Relaxed surfaces of Zr3Pd4Ni5 (Amm2)

Miller indices refer to the conventional cell with roughly a = 13.3 Å, b = 5.5 Å, c = 9.4 Å. A slab's termination, or an adsorbate's site, needn't be the most stable one. Unless it was free, the lattice is the bulk crystal's, which may come from another functional.

A (100) slab (10 Ni, 8 Pd and 6 Zr atoms), relaxed in RPBE with the first 12 atoms held:
24
Lattice="5.5213 0 0 -2.6897 4.8219 0 0 0 26.2519" pbc="T T F"
Pd 0.003 1.634 6.212
Pd 1.406 4.023 6.212
Pd -1.346 4.033 6.302
Zr 2.732 1.638 6.5
Zr 0.077 3.197 8.537
Ni 1.345 0.795 8.58
Pd 4.205 0.773 8.62
Ni 2.792 3.26 8.58
Ni 0.031 1.548 10.804
Zr 2.71 1.651 10.794
Ni 1.494 4.04 10.804
Pd -1.396 4.062 10.803
Ni 1.31 0.793 13.011
Pd 4.198 0.777 13.018
Zr 0.096 3.186 13.029
Ni 2.777 3.291 13.011
Ni 0.015 1.567 15.25
Ni 1.47 4.045 15.25
Pd -1.407 4.068 15.23
Zr 2.713 1.649 15.251
Zr 0.087 3.191 17.34
Ni 1.417 0.879 17.383
Ni 2.754 3.157 17.383
Pd 4.144 0.809 17.479

A (100) slab with H added as an adsorbate (1 H, 30 Ni, 24 Pd and 18 Zr atoms), relaxed in RPBE with the first 36 atoms held:
73
Lattice="-8.211 4.8219 0 -0.1419 -9.6437 0 0 0 26.2519" pbc="T T F"
Pd -0.139 -8.01 6.212
Pd -4.257 -5.621 6.212
Pd -2.828 -3.188 6.212
Pd -6.946 -0.799 6.212
Pd -1.425 -0.799 6.212
Pd -5.518 1.634 6.212
Pd -1.488 -5.611 6.302
Pd -4.177 -0.789 6.302
Pd -6.867 4.033 6.302
Zr -5.621 -3.184 6.5
Zr -0.1 -3.184 6.5
Zr -2.79 1.638 6.5
Zr -8.276 -1.625 8.537
Zr -2.755 -1.625 8.537
Zr -5.445 3.197 8.537
Ni -2.871 -6.384 8.58
Ni -7.008 -4.027 8.58
Pd -4.147 -4.049 8.62
Ni -1.487 -4.027 8.58
Ni -5.561 -1.562 8.58
Ni -0.039 -1.562 8.58
Pd -6.837 0.773 8.62
Ni -4.176 0.795 8.58
Pd -1.316 0.773 8.62
Ni -4.169 -5.603 10.804
Pd -1.538 -5.582 10.803
Ni -8.322 -3.273 10.804
Ni -2.801 -3.273 10.804
Zr -5.643 -3.171 10.794
Zr -0.121 -3.171 10.794
Ni -6.858 -0.781 10.804
Pd -4.227 -0.76 10.803
Ni -1.337 -0.781 10.804
Ni -5.49 1.548 10.804
Zr -2.811 1.651 10.794
Pd -6.917 4.062 10.803
Ni -2.89 -6.354 13.009
Ni -7.046 -4.032 13.013
Pd -4.151 -4.047 13.015
Ni -1.522 -4.024 13.009
Zr -8.262 -1.633 13.019
Zr -2.739 -1.632 13.024
Ni -5.575 -1.527 13.013
Ni -0.05 -1.524 13.018
Pd -6.845 0.777 13.019
Ni -4.215 0.786 13.018
Pd -1.323 0.777 13.019
Zr -5.431 3.187 13.024
Ni -0.124 -8.063 15.25
Pd -7.071 -5.559 15.249
Ni -4.196 -5.607 15.245
Pd -1.556 -5.571 15.224
Zr -5.638 -3.174 15.218
Ni -2.81 -3.248 15.245
Zr -0.116 -3.169 15.242
Ni -6.893 -0.785 15.25
Pd -4.253 -0.761 15.249
Ni -1.364 -0.778 15.25
Ni -5.506 1.571 15.25
Zr -2.81 1.645 15.242
Zr -8.301 -1.61 17.342
Zr -2.717 -1.624 17.342
Zr -5.427 3.164 17.342
Ni -2.905 -6.499 17.381
Ni -6.938 -3.952 17.384
Pd -4.175 -4.033 17.438
Ni -1.403 -3.941 17.381
Ni -5.591 -1.66 17.384
Ni -0.064 -1.666 17.383
Ni -4.098 0.867 17.383
Pd -1.521 -8.831 17.469
Pd -6.903 0.809 17.469
H -6.523 -2.654 18.359

A (100) slab with H added as an adsorbate (1 H, 30 Ni, 24 Pd and 18 Zr atoms), relaxed in RPBE with the first 36 atoms held:
73
Lattice="-8.211 4.8219 0 -0.1419 -9.6437 0 0 0 26.2519" pbc="T T F"
Pd -0.139 -8.01 6.212
Pd -4.257 -5.621 6.212
Pd -2.828 -3.188 6.212
Pd -6.946 -0.799 6.212
Pd -1.425 -0.799 6.212
Pd -5.518 1.634 6.212
Pd -1.488 -5.611 6.302
Pd -4.177 -0.789 6.302
Pd -6.867 4.033 6.302
Zr -5.621 -3.184 6.5
Zr -0.1 -3.184 6.5
Zr -2.79 1.638 6.5
Zr -8.276 -1.625 8.537
Zr -2.755 -1.625 8.537
Zr -5.445 3.197 8.537
Ni -2.871 -6.384 8.58
Ni -7.008 -4.027 8.58
Pd -4.147 -4.049 8.62
Ni -1.487 -4.027 8.58
Ni -5.561 -1.562 8.58
Ni -0.039 -1.562 8.58
Pd -6.837 0.773 8.62
Ni -4.176 0.795 8.58
Pd -1.316 0.773 8.62
Ni -4.169 -5.603 10.804
Pd -1.538 -5.582 10.803
Ni -8.322 -3.273 10.804
Ni -2.801 -3.273 10.804
Zr -5.643 -3.171 10.794
Zr -0.121 -3.171 10.794
Ni -6.858 -0.781 10.804
Pd -4.227 -0.76 10.803
Ni -1.337 -0.781 10.804
Ni -5.49 1.548 10.804
Zr -2.811 1.651 10.794
Pd -6.917 4.062 10.803
Zr -5.57 -6.455 13.023
Ni -2.885 -6.348 13.015
Ni -7.046 -4.032 13.015
Pd -4.155 -4.044 13.02
Ni -1.525 -4.032 13.012
Zr -8.26 -1.635 13.023
Zr -2.739 -1.634 13.02
Ni -5.578 -1.53 13.011
Ni -0.054 -1.526 13.012
Pd -6.841 0.775 13.016
Ni -4.213 0.795 13.011
Pd -1.324 0.777 13.02
Ni -0.128 -8.079 15.249
Zr -2.952 -7.992 15.244
Ni -4.191 -5.596 15.249
Pd -1.547 -5.569 15.241
Zr -5.643 -3.173 15.244
Zr -0.119 -3.173 15.21
Pd -4.243 -0.751 15.225
Pd -6.933 4.064 15.241
Ni -2.813 -3.246 15.252
Ni -6.885 -0.776 15.253
Ni -1.367 -0.784 15.252
Ni -5.508 1.569 15.253
Zr -5.545 -6.436 17.336
Zr -8.265 -1.666 17.336
Zr -2.787 -1.606 17.339
Ni -2.897 -6.486 17.382
Ni -6.931 -3.954 17.382
Ni -1.416 -3.938 17.38
Ni -5.606 -1.667 17.381
Ni -0.083 -1.667 17.38
Ni -4.107 0.886 17.381
Pd -4.206 -4 17.472
Pd -6.894 0.806 17.474
Pd -1.387 0.8 17.472
H -0.262 -3.089 18.29

A (100) slab with H added as an adsorbate (1 H, 30 Ni, 24 Pd and 18 Zr atoms), relaxed in RPBE with the first 36 atoms held:
73
Lattice="-8.211 4.8219 0 -0.1419 -9.6437 0 0 0 26.2519" pbc="T T F"
Pd -0.139 -8.01 6.212
Pd -4.257 -5.621 6.212
Pd -2.828 -3.188 6.212
Pd -6.946 -0.799 6.212
Pd -1.425 -0.799 6.212
Pd -5.518 1.634 6.212
Pd -1.488 -5.611 6.302
Pd -4.177 -0.789 6.302
Pd -6.867 4.033 6.302
Zr -5.621 -3.184 6.5
Zr -0.1 -3.184 6.5
Zr -2.79 1.638 6.5
Zr -8.276 -1.625 8.537
Zr -2.755 -1.625 8.537
Zr -5.445 3.197 8.537
Ni -2.871 -6.384 8.58
Ni -7.008 -4.027 8.58
Pd -4.147 -4.049 8.62
Ni -1.487 -4.027 8.58
Ni -5.561 -1.562 8.58
Ni -0.039 -1.562 8.58
Pd -6.837 0.773 8.62
Ni -4.176 0.795 8.58
Pd -1.316 0.773 8.62
Ni -4.169 -5.603 10.804
Pd -1.538 -5.582 10.803
Ni -8.322 -3.273 10.804
Ni -2.801 -3.273 10.804
Zr -5.643 -3.171 10.794
Zr -0.121 -3.171 10.794
Ni -6.858 -0.781 10.804
Pd -4.227 -0.76 10.803
Ni -1.337 -0.781 10.804
Ni -5.49 1.548 10.804
Zr -2.811 1.651 10.794
Pd -6.917 4.062 10.803
Ni -2.888 -6.349 13.012
Ni -7.045 -4.029 13.01
Pd -4.157 -4.049 13.025
Ni -1.525 -4.027 13.009
Zr -8.256 -1.634 13.02
Zr -2.738 -1.635 13.022
Ni -5.575 -1.527 13.011
Ni -0.058 -1.525 13.015
Pd -6.846 0.781 13.019
Ni -4.216 0.792 13.011
Pd -1.322 0.776 13.019
Zr -5.428 3.187 13.023
Pd -7.07 -5.572 15.23
Pd -1.544 -5.577 15.222
Ni -2.821 -3.258 15.248
Zr -5.645 -3.17 15.243
Zr -0.125 -3.167 15.241
Ni -6.884 -0.771 15.246
Pd -4.241 -0.756 15.227
Zr -2.812 1.65 15.225
Ni -0.131 -8.07 15.251
Ni -4.181 -5.609 15.272
Ni -1.36 -0.759 15.265
Ni -5.511 1.569 15.252
Zr -2.764 -1.665 17.337
Ni -4.144 0.874 17.343
Zr -5.476 3.203 17.347
Ni -2.899 -6.46 17.387
Ni -6.942 -3.935 17.378
Ni -1.42 -3.945 17.374
Ni -5.606 -1.667 17.38
Ni -0.097 -1.662 17.381
Zr -8.266 -1.616 17.351
Pd -4.228 -4.024 17.473
Pd -6.917 0.819 17.473
Pd -1.398 0.782 17.475
H -1.955 -7.334 18.42

A (100) slab with CO added as an adsorbate (1 C, 30 Ni, 1 O, 24 Pd and 18 Zr atoms), relaxed in RPBE with the first 36 atoms held:
74
Lattice="-8.211 4.8219 0 -0.1419 -9.6437 0 0 0 26.2519" pbc="T T F"
Pd -0.139 -8.01 6.212
Pd -4.257 -5.621 6.212
Pd -2.828 -3.188 6.212
Pd -6.946 -0.799 6.212
Pd -1.425 -0.799 6.212
Pd -5.518 1.634 6.212
Pd -1.488 -5.611 6.302
Pd -4.177 -0.789 6.302
Pd -6.867 4.033 6.302
Zr -5.621 -3.184 6.5
Zr -0.1 -3.184 6.5
Zr -2.79 1.638 6.5
Zr -8.276 -1.625 8.537
Zr -2.755 -1.625 8.537
Zr -5.445 3.197 8.537
Ni -2.871 -6.384 8.58
Ni -7.008 -4.027 8.58
Pd -4.147 -4.049 8.62
Ni -1.487 -4.027 8.58
Ni -5.561 -1.562 8.58
Ni -0.039 -1.562 8.58
Pd -6.837 0.773 8.62
Ni -4.176 0.795 8.58
Pd -1.316 0.773 8.62
Ni -4.169 -5.603 10.804
Pd -1.538 -5.582 10.803
Ni -8.322 -3.273 10.804
Ni -2.801 -3.273 10.804
Zr -5.643 -3.171 10.794
Zr -0.121 -3.171 10.794
Ni -6.858 -0.781 10.804
Pd -4.227 -0.76 10.803
Ni -1.337 -0.781 10.804
Ni -5.49 1.548 10.804
Zr -2.811 1.651 10.794
Pd -6.917 4.062 10.803
Pd -1.463 -8.865 13.026
Ni -2.89 -6.357 13.016
Pd -4.144 -4.051 13.016
Ni -7.046 -4.033 13.017
Ni -1.52 -4.023 13.016
Zr -8.263 -1.633 13.014
Zr -2.735 -1.631 13.02
Ni -5.574 -1.526 13.017
Ni -0.049 -1.525 13.024
Pd -6.845 0.774 13.026
Ni -4.213 0.786 13.023
Zr -5.43 3.183 13.02
Pd -1.563 -5.567 15.231
Zr -5.633 -3.177 15.177
Zr -0.118 -3.168 15.244
Zr -2.813 1.646 15.243
Pd -7.061 -5.557 15.257
Ni -4.202 -5.602 15.261
Ni -8.324 -3.23 15.264
Ni -2.818 -3.247 15.26
Ni -6.898 -0.802 15.265
Pd -4.25 -0.771 15.256
Ni -1.354 -0.77 15.26
Ni -5.51 1.557 15.259
Zr -2.69 -1.599 17.347
Zr -5.435 3.127 17.346
Ni -2.924 -6.493 17.39
Zr -0.144 -6.4 17.355
Ni -6.949 -3.946 17.424
Ni -1.417 -3.927 17.389
Ni -5.603 -1.653 17.424
Ni -0.05 -1.66 17.397
Ni -4.095 0.852 17.396
Pd -1.513 -8.813 17.482
Pd -4.199 -4.019 17.461
Pd -6.915 0.792 17.481
C -5.989 -2.968 18.744
O -5.936 -3.004 19.94

A (100) slab with CO added as an adsorbate (1 C, 30 Ni, 1 O, 24 Pd and 18 Zr atoms), relaxed in RPBE with the first 36 atoms held:
74
Lattice="-8.211 4.8219 0 -0.1419 -9.6437 0 0 0 26.2519" pbc="T T F"
Pd -0.139 -8.01 6.212
Pd -4.257 -5.621 6.212
Pd -2.828 -3.188 6.212
Pd -6.946 -0.799 6.212
Pd -1.425 -0.799 6.212
Pd -5.518 1.634 6.212
Pd -1.488 -5.611 6.302
Pd -4.177 -0.789 6.302
Pd -6.867 4.033 6.302
Zr -5.621 -3.184 6.5
Zr -0.1 -3.184 6.5
Zr -2.79 1.638 6.5
Zr -8.276 -1.625 8.537
Zr -2.755 -1.625 8.537
Zr -5.445 3.197 8.537
Ni -2.871 -6.384 8.58
Ni -7.008 -4.027 8.58
Pd -4.147 -4.049 8.62
Ni -1.487 -4.027 8.58
Ni -5.561 -1.562 8.58
Ni -0.039 -1.562 8.58
Pd -6.837 0.773 8.62
Ni -4.176 0.795 8.58
Pd -1.316 0.773 8.62
Ni -4.169 -5.603 10.804
Pd -1.538 -5.582 10.803
Ni -8.322 -3.273 10.804
Ni -2.801 -3.273 10.804
Zr -5.643 -3.171 10.794
Zr -0.121 -3.171 10.794
Ni -6.858 -0.781 10.804
Pd -4.227 -0.76 10.803
Ni -1.337 -0.781 10.804
Ni -5.49 1.548 10.804
Zr -2.811 1.651 10.794
Pd -6.917 4.062 10.803
Pd -1.467 -8.862 13.022
Ni -2.887 -6.347 13.014
Ni -7.048 -4.027 13.009
Pd -4.153 -4.044 13.017
Ni -1.525 -4.026 13.011
Zr -8.258 -1.633 13.022
Zr -2.74 -1.632 13.024
Ni -5.577 -1.531 13.015
Ni -0.055 -1.524 13.011
Pd -6.847 0.772 13.026
Ni -4.214 0.787 13.017
Zr -5.428 3.184 13.021
Pd -7.073 -5.565 15.227
Ni -4.191 -5.585 15.248
Pd -1.54 -5.569 15.233
Zr -5.644 -3.173 15.226
Zr -0.122 -3.16 15.242
Pd -4.248 -0.764 15.248
Zr -2.82 1.656 15.248
Ni -0.129 -8.061 15.258
Ni -2.814 -3.244 15.253
Ni -6.873 -0.787 15.287
Ni -1.373 -0.765 15.254
Ni -5.513 1.565 15.251
Zr -5.435 3.186 17.338
Ni -2.912 -6.466 17.378
Pd -4.208 -4.009 17.448
Ni -6.956 -3.932 17.352
Ni -1.429 -3.918 17.38
Zr -8.282 -1.592 17.359
Zr -2.733 -1.597 17.362
Ni -0.086 -1.631 17.375
Ni -4.116 0.896 17.384
Pd -1.519 -8.801 17.477
Ni -5.541 -1.491 17.544
Pd -6.932 0.867 17.484
C -5.438 -1.258 19.289
O -5.395 -1.17 20.451
